Relaxed crystal structures

CsSrBr3 (Pnma), relaxed in r2SCAN+rVV10:
{"group": "Pnma", "cell": {"a": 8.43, "b": 11.751, "c": 8.038}, "sites": [["Cs", "4c", 0.0648, 0.25, 0.98], ["Sr", "4b", 0, 0, 0.5], ["Br", "4c", 0.4888, 0.25, 0.0743], ["Br", "8d", 0.3012, 0.0384, 0.6941]]}

CsBaBr3 (Pnma), relaxed in r2SCAN+rVV10:
{"group": "Pnma", "cell": {"a": 8.912, "b": 12.038, "c": 8.198}, "sites": [["Cs", "4c", 0.0813, 0.25, 0.9691], ["Ba", "4b", 0, 0, 0.5], ["Br", "4c", 0.4634, 0.25, 0.1135], ["Br", "8d", 0.306, 0.0567, 0.6843]]}

CsBaBr3 (Pnma), relaxed in r2SCAN+rVV10:
{"group": "Pnma", "cell": {"a": 12.653, "b": 4.974, "c": 12.464}, "sites": [["Cs", "4c", 0.3024, 0.25, 0.5053], ["Ba", "4c", 0.9918, 0.25, 0.3096], ["Br", "4c", 0.0456, 0.25, 0.8532], ["Br", "4c", 0.9006, 0.25, 0.5583], ["Br", "4c", 0.2328, 0.25, 0.214]]}

CsBaBr3 (Cmcm), relaxed in r2SCAN+rVV10:
{"group": "Cmcm", "cell": {"a": 4.758, "b": 14.619, "c": 11.981}, "sites": [["Ba", "4a", 0, 0, 0], ["Cs", "4c", 0, 0.2497, 0.25], ["Br", "4c", 0, 0.9332, 0.25], ["Br", "8f", 0, 0.6422, 0.0512]]}

CsBaBr3 (Cmcm), relaxed in r2SCAN:
{"group": "Cmcm", "cell": {"a": 4.778, "b": 15.421, "c": 11.867}, "sites": [["Ba", "4a", 0, 0, 0], ["Cs", "4c", 0, 0.2518, 0.25], ["Br", "4c", 0, 0.9268, 0.25], ["Br", "8f", 0, 0.6361, 0.0535]]}
